Relaxed point defects in LaAl3 (P63/mmc)

Each is one defect in a periodic cell, named by the atoms that it adds and removes. Nearby atoms may have rearranged, and its site needn't be the most stable one. Unless it was free, the lattice is the bulk crystal's, which may come from another functional.

One interstitial H atom (Al12HLa4), relaxed in r2SCAN with the lattice free:
17
Lattice="6.6389 0.0477 0 3.2781 -5.7733 0 0 0 -9.2958" pbc="T T T"
Al 4.594 -4.987 -8.14
Al 8.516 -4.926 -8.123
La 3.31 -1.92 -8.085
Al 6.608 -1.499 -8.14
Al 3.229 -4.209 -5.807
La 6.528 -3.779 -5.807
H 4.235 -2.454 -5.807
Al 1.306 -0.764 -5.807
Al 5.251 -0.706 -5.807
Al 4.594 -4.987 -3.474
Al 8.517 -4.926 -3.491
La 3.31 -1.92 -3.53
Al 6.608 -1.499 -3.474
Al 3.24 -4.191 -1.159
La 6.545 -3.788 -1.159
Al 1.326 -0.775 -1.159
Al 5.241 -0.724 -1.159
